Relaxed structures from a DFT study of an interstitial O2 molecule in amorphous Ga2O3

They can include metastable forms and reference structures, such as a clean host or a free molecule. Learned potentials proposed many of the starting structures, and made any amorphous part.

A periodic cell (Ga72O110, net moment 2 μB), relaxed in r2SCAN:
182
Lattice="12.9476 0 0 0 12.9476 0 0 0 12.9476" pbc="T T T"
Ga 2.134 1.105 0.039
O 10.484 0.432 0.331
O 12.146 6.011 0.255
O 2.613 7.065 0.281
Ga 2.055 8.81 0.276
Ga 12.29 10.221 0.419
O 6.004 11.613 0.382
Ga 9.146 4.828 0.461
Ga 6.432 5.939 0.521
O 4.273 9.646 0.495
O 0.397 0.889 0.714
Ga 6.233 9.729 0.84
Ga 7.006 2.548 0.896
O 0.171 3.61 0.937
O 10.383 3.597 1.026
O 8.182 9.66 0.96
O 3.728 3.9 1.053
O 7.429 4.445 1.07
Ga 3.313 11.125 1.126
O 5.559 1.437 1.407
Ga 10.047 1.842 1.44
Ga 3.575 5.75 1.403
O 9.419 6.397 1.42
O 6.753 7.459 1.542
Ga 11.213 6.904 1.573
O 10.509 8.639 1.624
O 1.956 9.989 1.743
O 2.666 1.558 1.784
Ga 8.561 8.016 1.892
Ga 5.651 12.624 1.903
Ga 0.182 1.938 2.227
O 8.335 1.916 2.195
Ga 4.224 2.564 2.226
O 12.048 10.804 2.174
Ga 0.412 4.826 2.288
O 2.118 5.545 2.574
O 3.941 12.14 2.551
O 4.996 5.996 2.691
O 5.981 9.72 2.686
O 11.334 1.554 2.757
O 12.227 6.197 2.954
Ga 5.421 7.908 2.991
O 3.568 8.06 3.025
O 5.805 3.312 3.129
Ga 10.672 9.834 3.054
O 6.965 12.265 3.136
O 0.874 0.473 3.34
Ga 0.046 11.794 3.447
Ga 2.757 0.509 3.47
O 0.351 3.355 3.49
Ga 7.826 0.88 3.589
Ga 2.413 9.435 3.629
Ga 6.136 4.975 3.733
O 8.278 8.509 3.693
O 9.275 10.915 3.659
Ga 7.408 10.376 3.761
Ga 2.602 6.689 3.932
O 3.825 1.998 3.969
O 7.76 5.669 4.225
O 1.322 7.993 4.153
O 11.382 8.614 4.207
O 1.445 10.881 4.246
Ga 10.723 2.007 4.436
O 10.126 3.71 4.397
Ga 12.696 7.179 4.526
O 9.398 0.72 4.62
O 11.65 11.927 4.705
O 5.777 7.651 4.818
O 6.939 1.697 4.994
Ga 5.302 2.617 4.965
Ga 7.689 7.383 5.074
Ga 0.147 3.62 5.264
Ga 9.114 4.859 5.282
O 0.588 5.51 5.328
O 3.525 9.803 5.258
Ga 9.795 11.768 5.281
O 2.767 0.088 5.377
O 3.175 5.936 5.448
O 6.582 10.213 5.43
O 5.581 4.485 5.479
O 9.574 6.754 5.73
O 12.034 1.647 5.817
Ga 10.577 8.358 5.862
Ga 2.402 11.25 5.873
Ga 5.078 9.039 6.034
O 8.097 12.297 6.144
O 1.722 3.179 6.168
O 9.926 10.001 6.244
Ga 8.204 1.166 6.322
O 12.15 7.496 6.319
Ga 12.219 12.733 6.288
Ga 2.65 1.597 6.478
Ga 4.711 5.758 6.464
O 4.449 2.065 6.581
O 11.881 4.109 6.604
Ga 2.018 5.026 6.649
O 0.718 11.803 6.832
O 7.476 7.519 6.926
O 9.566 2.196 6.992
O 8.468 4.737 7.03
Ga 6.8 11.312 6.981
O 10.605 12.346 7.119
Ga 12.226 5.872 7.185
O 4.702 7.423 7.272
Ga 11.283 2.63 7.469
O 7.209 1.94 7.71
O 3.589 4.819 7.683
Ga 9.036 6.458 7.743
O 5.589 9.918 7.707
O 3.027 11.104 7.697
Ga 5.499 1.45 7.946
Ga 9.936 10.809 7.937
O 5.612 12.542 7.904
O 0.901 5.658 8.049
O 1.913 1.013 8.129
Ga 8.515 3.272 8.227
O 1.765 8.489 8.151
Ga 7.591 8.898 8.156
O 10.831 6.025 8.321
O 9.443 8.313 8.333
O 8.089 10.675 8.287
Ga 1.669 12.122 8.427
O 0.714 8.611 8.726
O 12.178 1.744 8.842
Ga 4.548 11.242 8.764
Ga 5.1 7.199 9.047
O 10.237 3.488 9.1
O 4.546 2.264 9.343
Ga 3.789 3.989 9.285
O 5.521 5.418 9.348
O 10.948 10.254 9.403
O 1.825 3.491 9.468
O 6.671 8.056 9.503
Ga 0.979 1.862 9.552
O 8.656 5.977 9.55
O 7.479 3.452 9.81
Ga 0.89 5.054 9.814
O 0.708 11.377 9.783
Ga 10.342 8.542 9.919
O 3.259 12.387 9.98
Ga 10.715 1.954 10.118
Ga 10.51 5.322 10.055
Ga 7.134 5.184 10.217
O 8.972 1.246 10.284
O 4.094 7.766 10.52
O 5.265 10.763 10.475
Ga 4.162 0.924 10.631
Ga 11.936 11.26 10.639
O 12.28 4.771 10.7
O 11.384 7.299 10.657
O 6.009 0.558 10.821
O 11.141 12.912 10.819
O 1.404 6.488 10.908
Ga 7.257 2.053 10.988
O 3.501 4.685 10.989
O 1.04 0.917 11.146
Ga 7.373 7.906 11.176
O 8.955 8.772 11.166
Ga 1.869 11.541 11.287
Ga 3.232 6.467 11.546
Ga 4.426 9.394 11.499
Ga 6.422 11.843 11.514
O 2.522 9.76 11.612
O 11.601 2.385 11.679
O 8.278 11.649 11.676
Ga 9.316 0.271 11.85
O 9.977 4.792 11.781
O 7.297 6.184 11.819
Ga 12.783 7.054 11.803
O 3.456 1.966 11.949
O 6.085 3.177 12.13
O 6.227 8.967 12.092
Ga 12.252 0.693 12.221
O 10.886 10.367 12.175
O 0.156 11.469 12.234
Ga 4.327 3.626 12.282
Ga 9.109 10.136 12.406
Ga 11.731 4.067 12.547
O 8.044 1.576 12.609
O 2.824 12.3 12.748
O 4.746 5.885 12.84
O 0.196 8.598 12.922

A periodic cell (Ga72O110, net moment 2 μB), relaxed in HSE06:
182
Lattice="12.9476 0 0 0 12.9476 0 0 0 12.9476" pbc="T T T"
Ga 2.139 1.103 0.044
O 10.487 0.453 0.325
O 12.131 6.025 0.251
O 2.648 7.074 0.279
Ga 2.057 8.806 0.278
Ga 12.296 10.221 0.416
O 6.019 11.627 0.378
Ga 9.15 4.831 0.461
Ga 6.443 5.935 0.499
O 4.288 9.671 0.489
O 0.398 0.923 0.7
Ga 6.239 9.749 0.831
Ga 7.011 2.541 0.884
O 8.182 9.64 0.945
O 0.154 3.628 0.953
O 10.376 3.593 1.013
O 7.431 4.437 1.04
O 3.724 3.89 1.061
Ga 3.31 11.124 1.125
O 5.577 1.442 1.434
Ga 10.043 1.847 1.441
Ga 3.581 5.738 1.408
O 9.415 6.39 1.429
Ga 11.206 6.896 1.584
O 6.749 7.428 1.554
O 10.499 8.624 1.639
O 1.971 9.979 1.745
O 2.682 1.549 1.781
Ga 8.551 8.008 1.896
Ga 5.655 12.624 1.905
Ga 0.167 1.94 2.229
O 8.333 1.907 2.189
Ga 4.231 2.561 2.233
O 12.051 10.79 2.174
Ga 0.42 4.824 2.309
O 3.944 12.142 2.54
O 2.12 5.558 2.575
O 4.959 6.006 2.728
O 6.003 9.714 2.673
O 11.326 1.571 2.761
O 12.234 6.196 2.956
Ga 5.426 7.914 2.99
O 3.577 8.077 3.041
Ga 10.674 9.825 3.055
O 6.97 12.265 3.131
O 5.788 3.331 3.151
O 0.876 0.456 3.308
Ga 0.046 11.784 3.447
Ga 2.756 0.51 3.461
O 0.355 3.347 3.498
Ga 7.824 0.88 3.587
Ga 2.41 9.431 3.642
O 8.277 8.505 3.693
O 9.278 10.901 3.67
Ga 6.104 4.989 3.763
Ga 7.409 10.375 3.764
Ga 2.635 6.69 3.933
O 3.831 1.986 3.968
O 7.736 5.669 4.244
O 1.34 7.977 4.165
O 11.395 8.611 4.205
O 1.438 10.873 4.251
Ga 10.711 2.006 4.441
O 10.11 3.702 4.42
Ga 12.71 7.175 4.526
O 9.392 0.717 4.62
O 11.649 11.93 4.698
O 5.783 7.674 4.815
O 6.934 1.69 4.99
Ga 5.299 2.614 4.967
Ga 7.683 7.388 5.076
Ga 0.15 3.611 5.271
Ga 9.099 4.864 5.282
O 0.582 5.496 5.339
O 3.521 9.813 5.266
Ga 9.794 11.763 5.285
O 2.744 0.093 5.368
O 6.579 10.225 5.427
O 5.564 4.483 5.503
O 3.171 5.933 5.463
O 9.571 6.753 5.726
O 12.022 1.64 5.816
Ga 10.583 8.349 5.849
Ga 2.398 11.256 5.874
Ga 5.077 9.049 6.033
O 8.1 12.299 6.15
O 1.721 3.172 6.172
O 9.944 9.991 6.245
Ga 8.194 1.166 6.321
O 12.145 7.478 6.308
Ga 12.215 12.727 6.281
Ga 2.645 1.59 6.479
Ga 4.693 5.744 6.499
O 4.444 2.046 6.577
O 11.886 4.094 6.608
Ga 2.007 5.022 6.649
O 0.718 11.813 6.833
O 7.493 7.527 6.924
O 9.556 2.185 7.003
O 8.472 4.737 7.031
Ga 6.802 11.311 6.98
O 10.609 12.331 7.109
Ga 12.223 5.86 7.178
O 4.713 7.42 7.274
Ga 11.27 2.625 7.465
O 7.199 1.948 7.702
O 3.567 4.81 7.701
Ga 9.044 6.456 7.739
O 5.582 9.928 7.699
O 3.028 11.124 7.697
Ga 5.495 1.447 7.943
Ga 9.945 10.798 7.933
O 5.62 12.542 7.91
O 1.902 1.014 8.132
O 0.89 5.646 8.051
O 1.807 8.457 8.054
Ga 8.508 3.274 8.225
Ga 7.611 8.892 8.156
O 10.832 6.018 8.316
O 9.454 8.312 8.34
O 8.098 10.666 8.271
Ga 1.665 12.124 8.429
O 0.786 8.643 8.638
O 12.164 1.755 8.843
Ga 4.551 11.246 8.762
Ga 5.11 7.213 9.049
O 10.226 3.49 9.097
O 4.529 2.253 9.335
Ga 3.743 3.958 9.29
O 5.534 5.44 9.329
O 10.947 10.263 9.409
O 1.805 3.492 9.492
O 8.662 5.977 9.542
O 6.676 8.076 9.502
Ga 0.962 1.86 9.551
O 7.477 3.456 9.814
Ga 0.877 5.063 9.818
O 0.71 11.383 9.787
Ga 10.348 8.551 9.922
O 3.261 12.386 9.988
Ga 10.708 1.969 10.119
Ga 10.506 5.319 10.05
Ga 7.134 5.194 10.193
O 8.978 1.252 10.291
O 4.101 7.766 10.526
O 5.265 10.768 10.478
Ga 4.161 0.922 10.634
O 11.404 7.318 10.642
Ga 11.938 11.27 10.645
O 12.272 4.784 10.702
O 6.008 0.56 10.818
O 11.145 12.918 10.828
O 1.405 6.478 10.923
Ga 7.256 2.055 10.988
O 3.52 4.683 10.984
O 1.03 0.924 11.141
Ga 7.374 7.918 11.172
O 8.959 8.776 11.164
Ga 1.869 11.533 11.288
Ga 3.239 6.462 11.544
Ga 4.43 9.398 11.503
Ga 6.427 11.849 11.509
O 2.53 9.761 11.624
O 11.599 2.403 11.67
O 8.282 11.652 11.682
O 9.979 4.81 11.783
O 7.287 6.194 11.797
Ga 12.778 7.058 11.805
Ga 9.321 0.275 11.85
O 3.452 1.964 11.947
O 6.074 3.153 12.136
O 6.225 8.962 12.096
Ga 12.254 0.721 12.21
O 10.887 10.369 12.183
O 0.16 11.46 12.231
Ga 4.325 3.625 12.29
Ga 9.113 10.136 12.403
Ga 11.726 4.08 12.55
O 8.043 1.571 12.602
O 4.751 5.851 12.848
O 2.81 12.298 12.751
O 0.203 8.598 12.924

A periodic cell (Ga72O110, charge -1, net moment 1 μB), relaxed in r2SCAN:
182
Lattice="12.9476 0 0 0 12.9476 0 0 0 12.9476" pbc="T T T"
Ga 2.134 1.128 0.047
O 12.134 6.039 0.151
O 0.157 8.557 0.243
O 2.687 7.085 0.302
O 10.487 0.368 0.371
Ga 2.025 8.796 0.367
O 6.031 11.609 0.402
Ga 9.172 4.787 0.484
Ga 6.458 5.906 0.535
O 4.282 9.672 0.546
Ga 12.299 10.234 0.51
O 0.399 0.89 0.736
Ga 7.029 2.521 0.89
O 0.177 3.62 0.927
Ga 6.228 9.726 0.861
O 8.162 9.612 0.965
O 10.416 3.569 1.058
O 3.703 3.871 1.081
O 7.449 4.412 1.095
Ga 3.305 11.137 1.156
O 5.578 1.427 1.433
Ga 10.057 1.81 1.434
Ga 3.582 5.721 1.417
O 9.44 6.385 1.384
Ga 11.249 6.919 1.501
O 6.758 7.393 1.604
O 10.476 8.622 1.682
O 2.677 1.533 1.804
O 1.964 10.011 1.807
Ga 8.565 7.979 1.919
Ga 5.654 12.612 1.922
Ga 0.164 1.927 2.243
O 8.345 1.896 2.206
Ga 4.228 2.545 2.243
Ga 0.402 4.824 2.286
O 12.024 10.812 2.252
O 2.105 5.55 2.571
O 3.95 12.137 2.585
O 4.946 5.986 2.747
O 5.985 9.697 2.709
O 11.325 1.531 2.783
O 12.225 6.209 2.923
Ga 5.405 7.893 3.014
O 3.554 8.066 3.056
Ga 10.654 9.81 3.102
O 5.793 3.308 3.157
O 6.961 12.247 3.16
O 0.872 0.468 3.37
Ga 2.753 0.503 3.495
O 0.338 3.35 3.491
Ga 0.031 11.798 3.512
Ga 7.822 0.866 3.596
O 8.269 8.493 3.72
Ga 2.398 9.433 3.675
O 9.261 10.9 3.696
Ga 6.117 4.971 3.756
Ga 7.401 10.353 3.791
Ga 2.587 6.679 3.94
O 3.821 1.99 3.992
O 7.748 5.658 4.234
O 1.305 7.982 4.172
O 11.369 8.608 4.264
O 1.418 10.869 4.308
O 10.139 3.714 4.408
Ga 10.707 1.999 4.457
Ga 12.673 7.162 4.531
O 9.386 0.704 4.635
O 5.758 7.636 4.843
O 11.635 11.936 4.763
O 6.931 1.683 5.002
Ga 5.297 2.61 4.985
Ga 7.674 7.369 5.095
Ga 0.133 3.613 5.271
Ga 9.106 4.849 5.288
O 0.586 5.496 5.31
O 3.51 9.799 5.293
Ga 9.783 11.756 5.312
O 2.769 0.079 5.405
O 5.575 4.478 5.506
O 3.163 5.928 5.461
O 6.562 10.195 5.454
O 12.022 1.653 5.837
O 9.55 6.747 5.751
Ga 10.568 8.349 5.924
Ga 2.386 11.246 5.917
Ga 5.056 9.019 6.065
O 1.714 3.171 6.171
O 8.075 12.278 6.163
Ga 8.195 1.148 6.328
O 12.14 7.469 6.338
O 9.919 10.002 6.286
Ga 12.192 12.75 6.345
Ga 2.646 1.595 6.5
Ga 4.693 5.748 6.484
O 4.449 2.056 6.601
O 11.892 4.107 6.631
Ga 1.999 5.021 6.659
O 7.428 7.489 6.942
O 0.705 11.836 6.869
O 9.555 2.204 6.954
O 8.436 4.713 7.026
Ga 6.769 11.297 7
Ga 12.213 5.871 7.232
O 10.567 12.364 7.153
O 4.666 7.408 7.302
Ga 11.26 2.643 7.502
O 7.206 1.904 7.726
O 3.573 4.799 7.694
O 5.557 9.905 7.731
O 3.005 11.078 7.737
Ga 9.004 6.422 7.753
O 5.589 12.527 7.927
Ga 5.489 1.437 7.972
Ga 9.889 10.835 7.974
O 0.901 5.663 8.065
O 1.935 1.021 8.161
Ga 8.501 3.251 8.226
Ga 7.564 8.87 8.171
O 10.795 5.987 8.331
O 9.409 8.268 8.317
O 8.043 10.652 8.3
Ga 1.669 12.132 8.455
Ga 4.532 11.231 8.811
O 12.178 1.722 8.857
O 10.214 3.441 9.087
Ga 5.071 7.177 9.077
Ga 3.759 3.977 9.306
O 0.227 8.69 9.328
O 4.542 2.26 9.365
O 5.496 5.394 9.374
O 10.809 10.249 9.449
O 1.812 3.492 9.477
O 8.611 5.932 9.548
O 6.639 8.038 9.523
Ga 0.974 1.859 9.582
O 7.463 3.412 9.813
Ga 0.851 5.048 9.835
O 0.725 11.485 9.842
Ga 10.299 8.494 9.911
O 3.298 12.381 10.013
Ga 10.727 1.948 10.143
Ga 10.474 5.335 10.104
Ga 7.109 5.138 10.241
O 9.004 1.197 10.292
O 4.052 7.753 10.537
O 5.271 10.724 10.52
O 12.233 4.638 10.637
O 12.9 9 10.588
Ga 4.179 0.929 10.669
Ga 11.987 11.067 10.678
O 6.029 0.542 10.832
O 11.111 7.128 10.757
O 11.167 12.781 10.863
Ga 7.299 2.018 11.003
O 3.475 4.685 11.009
O 1.336 6.447 10.964
O 8.895 8.796 11.141
O 1.069 0.947 11.191
Ga 7.346 7.883 11.194
Ga 1.873 11.532 11.335
Ga 3.155 6.461 11.541
Ga 6.434 11.828 11.53
Ga 4.402 9.367 11.553
O 11.589 2.308 11.722
Ga 12.716 7.253 11.724
O 2.509 9.751 11.702
O 8.285 11.618 11.697
Ga 9.382 0.202 11.839
O 9.928 4.652 11.773
O 7.301 6.156 11.829
O 3.488 1.981 11.983
O 6.105 3.157 12.14
Ga 12.268 0.598 12.233
O 6.171 8.871 12.152
Ga 4.357 3.667 12.31
O 10.896 10.289 12.258
O 0.171 11.461 12.313
Ga 9.114 10.101 12.427
Ga 11.744 4.048 12.519
O 8.083 1.549 12.619
O 2.837 12.315 12.773
O 4.772 5.789 12.859

A periodic cell (Ga72O110, charge -1, net moment 1 μB), relaxed in HSE06:
182
Lattice="12.9476 0 0 0 12.9476 0 0 0 12.9476" pbc="T T T"
Ga 2.136 1.125 0.048
O 12.117 6.057 0.146
O 0.168 8.562 0.23
O 2.708 7.089 0.298
O 10.49 0.388 0.365
Ga 2.03 8.792 0.364
O 6.044 11.621 0.399
Ga 9.175 4.788 0.483
Ga 6.466 5.902 0.519
O 4.297 9.692 0.538
Ga 12.305 10.232 0.503
O 0.398 0.922 0.722
Ga 7.033 2.514 0.88
O 0.16 3.64 0.941
Ga 6.235 9.742 0.853
O 10.408 3.566 1.045
O 8.164 9.596 0.951
O 3.704 3.864 1.087
O 7.451 4.405 1.067
Ga 3.304 11.135 1.153
Ga 10.053 1.814 1.435
Ga 3.587 5.713 1.421
O 9.435 6.378 1.396
O 5.594 1.431 1.457
Ga 11.24 6.907 1.513
O 6.755 7.369 1.612
O 10.469 8.607 1.693
O 2.69 1.526 1.799
O 1.981 9.999 1.806
Ga 8.556 7.972 1.921
Ga 5.658 12.612 1.923
Ga 0.151 1.927 2.244
O 8.343 1.887 2.201
Ga 4.234 2.541 2.248
O 12.028 10.798 2.247
Ga 0.412 4.821 2.306
O 2.11 5.559 2.574
O 3.953 12.139 2.572
O 6.005 9.691 2.696
O 11.318 1.548 2.787
O 4.917 5.996 2.778
O 12.233 6.207 2.925
Ga 5.412 7.899 3.013
O 3.565 8.08 3.069
Ga 10.657 9.802 3.099
O 5.776 3.325 3.177
O 6.966 12.246 3.155
O 0.873 0.449 3.339
Ga 2.752 0.502 3.485
O 0.344 3.342 3.498
Ga 0.031 11.787 3.508
Ga 7.82 0.865 3.595
O 8.266 8.488 3.719
Ga 2.397 9.428 3.685
O 9.263 10.885 3.704
Ga 6.088 4.983 3.785
Ga 7.401 10.353 3.793
Ga 2.622 6.679 3.94
O 3.827 1.974 3.988
O 1.325 7.966 4.181
O 7.725 5.657 4.252
O 11.383 8.605 4.256
O 1.412 10.859 4.31
O 10.119 3.706 4.428
Ga 10.696 1.997 4.462
Ga 12.689 7.159 4.529
O 9.38 0.701 4.634
O 5.762 7.658 4.84
O 11.634 11.936 4.753
O 6.926 1.676 4.998
Ga 5.294 2.605 4.986
Ga 7.668 7.373 5.096
Ga 0.137 3.602 5.277
Ga 9.092 4.855 5.287
O 0.578 5.483 5.323
O 3.505 9.805 5.3
Ga 9.782 11.751 5.314
O 2.745 0.081 5.397
O 5.556 4.476 5.527
O 3.157 5.926 5.475
O 6.557 10.206 5.45
O 9.548 6.746 5.745
O 12.012 1.645 5.836
Ga 10.574 8.34 5.904
Ga 2.38 11.249 5.917
Ga 5.053 9.029 6.064
O 1.715 3.164 6.174
O 8.078 12.28 6.168
Ga 8.187 1.147 6.327
O 12.136 7.454 6.324
O 9.934 9.989 6.282
Ga 12.188 12.742 6.334
Ga 2.64 1.586 6.501
Ga 4.675 5.735 6.515
O 4.443 2.037 6.596
O 11.896 4.091 6.632
Ga 1.989 5.017 6.66
O 7.444 7.496 6.939
O 0.702 11.839 6.869
O 9.546 2.192 6.965
O 8.44 4.714 7.026
Ga 6.771 11.295 6.999
O 10.571 12.344 7.141
Ga 12.211 5.859 7.22
O 4.675 7.405 7.304
Ga 11.248 2.638 7.5
O 7.196 1.914 7.717
O 3.553 4.792 7.711
Ga 9.013 6.422 7.749
O 5.55 9.915 7.723
O 3.006 11.096 7.735
O 5.598 12.528 7.932
Ga 5.486 1.434 7.968
Ga 9.898 10.818 7.966
O 0.889 5.65 8.066
O 1.92 1.019 8.162
Ga 8.495 3.253 8.223
Ga 7.579 8.864 8.17
O 10.797 5.982 8.322
O 9.415 8.267 8.325
O 8.052 10.641 8.283
Ga 1.663 12.129 8.455
Ga 4.534 11.238 8.808
O 12.164 1.737 8.863
O 10.205 3.448 9.08
Ga 5.076 7.189 9.079
Ga 3.727 3.955 9.312
O 0.286 8.712 9.341
O 4.53 2.252 9.357
O 5.506 5.413 9.358
O 10.817 10.251 9.448
O 1.799 3.491 9.501
O 8.618 5.935 9.541
O 6.641 8.055 9.521
Ga 0.961 1.857 9.581
O 7.463 3.416 9.816
Ga 0.841 5.052 9.836
O 0.728 11.492 9.847
Ga 10.3 8.504 9.915
O 3.303 12.381 10.017
Ga 10.719 1.978 10.145
Ga 10.476 5.35 10.102
Ga 7.111 5.15 10.218
O 9.012 1.209 10.3
O 4.058 7.753 10.543
O 5.273 10.73 10.522
O 12.227 4.65 10.64
O 12.913 9.001 10.575
Ga 4.181 0.927 10.669
O 11.125 7.138 10.739
Ga 11.989 11.074 10.682
O 6.03 0.544 10.831
O 11.17 12.779 10.875
Ga 7.298 2.021 11.003
O 3.496 4.686 11.008
O 1.337 6.44 10.971
O 8.897 8.796 11.143
O 1.06 0.954 11.188
Ga 7.345 7.893 11.191
Ga 1.872 11.525 11.338
Ga 3.158 6.459 11.538
Ga 6.44 11.835 11.527
Ga 4.409 9.372 11.555
O 11.588 2.324 11.715
Ga 12.715 7.257 11.722
O 2.521 9.754 11.712
O 8.29 11.622 11.703
Ga 9.39 0.206 11.836
O 9.932 4.673 11.776
O 7.288 6.165 11.809
O 3.484 1.977 11.979
O 6.094 3.136 12.146
Ga 12.27 0.62 12.222
O 6.174 8.873 12.154
Ga 4.354 3.66 12.317
O 10.898 10.286 12.261
O 0.174 11.455 12.311
Ga 9.117 10.102 12.423
Ga 11.74 4.062 12.522
O 8.082 1.546 12.612
O 2.823 12.311 12.775
O 4.775 5.77 12.873

A periodic cell (Ga72O110, charge -2), relaxed in r2SCAN:
182
Lattice="12.9476 0 0 0 12.9476 0 0 0 12.9476" pbc="T T T"
Ga 2.155 1.085 0.067
O 12.198 5.979 0.114
O 2.429 7.068 0.186
Ga 1.569 8.723 0.153
O 10.511 0.542 0.307
Ga 9.216 4.915 0.44
O 5.978 11.645 0.383
Ga 6.42 5.941 0.528
O 4.358 9.608 0.54
Ga 12.07 10.294 0.499
O 0.419 0.922 0.717
Ga 7.039 2.562 0.875
O 0.176 3.611 0.917
O 12.798 8.619 0.92
Ga 6.21 9.751 0.874
O 10.402 3.632 1.046
O 3.808 3.968 1.032
O 7.481 4.473 1.051
O 8.085 9.71 1.058
Ga 3.277 11.019 1.061
O 9.573 6.538 1.216
Ga 11.457 7.234 1.329
O 5.557 1.481 1.409
Ga 3.522 5.846 1.373
Ga 10.044 1.887 1.451
O 6.8 7.417 1.589
O 10.361 8.785 1.69
O 1.95 9.936 1.704
O 2.674 1.616 1.786
Ga 8.595 8.015 1.911
Ga 5.586 12.651 1.88
O 8.333 1.936 2.209
Ga 0.171 1.966 2.218
Ga 4.228 2.613 2.235
Ga 0.354 4.887 2.222
O 11.912 11.008 2.244
O 3.882 12.13 2.493
O 2.096 5.546 2.55
O 4.983 5.989 2.687
O 5.931 9.703 2.737
O 11.325 1.56 2.772
O 12.218 6.303 2.83
Ga 5.406 7.89 2.996
O 3.545 8.016 3.014
Ga 10.629 9.939 3.098
O 6.896 12.278 3.128
O 5.795 3.328 3.157
O 0.874 0.513 3.357
Ga 2.759 0.494 3.442
O 0.319 3.4 3.44
Ga 2.36 9.424 3.533
Ga 0.013 11.846 3.49
Ga 7.794 0.868 3.57
Ga 6.109 4.996 3.749
O 8.252 8.515 3.726
O 9.196 10.953 3.725
Ga 7.362 10.363 3.773
Ga 2.563 6.678 3.932
O 3.829 1.982 3.967
O 7.745 5.672 4.215
O 1.315 7.999 4.189
O 11.368 8.694 4.221
O 1.408 10.871 4.227
O 10.092 3.691 4.379
Ga 12.646 7.226 4.433
Ga 10.697 1.99 4.453
O 9.357 0.711 4.624
O 5.75 7.624 4.84
O 11.611 11.926 4.76
O 6.919 1.688 4.987
Ga 5.292 2.616 4.972
Ga 7.672 7.385 5.082
Ga 0.154 3.601 5.214
O 3.497 9.778 5.219
Ga 9.09 4.847 5.265
O 0.574 5.494 5.272
Ga 9.75 11.773 5.329
O 2.768 0.041 5.358
O 3.181 5.902 5.424
O 6.541 10.205 5.448
O 5.577 4.482 5.501
O 9.555 6.756 5.708
O 12.013 1.606 5.818
Ga 2.375 11.201 5.849
Ga 10.562 8.364 5.858
Ga 5.037 9.036 6.035
O 1.729 3.13 6.111
O 8.053 12.286 6.187
Ga 8.181 1.157 6.31
O 12.137 7.475 6.263
O 9.89 9.989 6.29
Ga 12.184 12.714 6.336
Ga 2.645 1.542 6.46
O 11.889 4.046 6.545
Ga 4.703 5.759 6.479
O 4.44 2.034 6.579
Ga 2.025 4.975 6.585
O 0.678 11.752 6.833
O 7.479 7.51 6.94
O 9.551 2.195 6.956
O 8.419 4.709 6.994
Ga 6.751 11.275 7.006
Ga 12.214 5.829 7.081
O 10.55 12.364 7.146
O 4.673 7.415 7.292
Ga 11.272 2.607 7.463
O 7.198 1.914 7.706
O 3.576 4.784 7.667
Ga 9.035 6.433 7.724
O 5.52 9.899 7.718
O 2.98 11.013 7.687
Ga 5.493 1.412 7.943
O 5.564 12.51 7.917
O 0.884 5.574 7.954
Ga 9.878 10.833 7.97
O 1.903 0.926 8.089
Ga 8.504 3.262 8.213
O 10.788 5.866 8.179
Ga 7.667 8.849 8.198
O 8.034 10.648 8.304
O 9.465 8.256 8.425
Ga 1.637 12.034 8.427
O 12.208 1.708 8.81
Ga 4.493 11.197 8.779
O 10.24 3.398 9.087
Ga 5.108 7.229 9.065
O 4.569 2.248 9.335
Ga 3.889 3.999 9.279
O 5.52 5.415 9.294
O 1.92 3.35 9.442
O 10.831 10.306 9.423
Ga 1.004 1.754 9.541
O 8.611 5.851 9.484
O 6.703 8.032 9.527
Ga 0.958 4.871 9.664
O 7.455 3.396 9.804
O 0.708 11.322 9.815
O 3.249 12.371 9.945
Ga 10.438 5.25 9.985
Ga 10.43 8.558 10.042
Ga 10.756 1.862 10.126
Ga 7.102 5.131 10.221
O 8.999 1.19 10.313
O 11.101 6.973 10.536
O 4.078 7.781 10.522
O 5.192 10.724 10.503
Ga 4.149 0.897 10.601
O 12.341 4.768 10.615
O 1.53 6.253 10.713
Ga 11.952 11.125 10.707
O 5.988 0.545 10.807
O 11.188 12.873 10.794
Ga 7.298 1.992 10.994
O 3.644 4.649 11.004
O 1.092 0.817 11.136
Ga 7.408 7.907 11.209
O 0.321 8.467 11.278
O 9.011 8.758 11.289
Ga 1.819 11.57 11.334
Ga 12.713 6.651 11.399
O 12.031 9.244 11.409
Ga 3.217 6.443 11.527
Ga 6.354 11.82 11.507
O 11.732 2.358 11.619
Ga 4.391 9.352 11.588
O 8.187 11.634 11.627
O 9.972 4.631 11.725
O 7.268 6.162 11.795
O 2.511 9.831 11.787
Ga 9.358 0.157 11.857
O 3.461 1.927 11.943
O 6.122 3.184 12.13
O 6.27 8.988 12.094
Ga 12.267 0.613 12.239
Ga 4.345 3.535 12.285
O 0.117 11.509 12.34
Ga 11.723 4.011 12.54
Ga 8.984 10.166 12.493
O 10.606 10.878 12.49
O 8.032 1.507 12.625
O 2.853 12.309 12.753
O 4.713 6.126 12.892
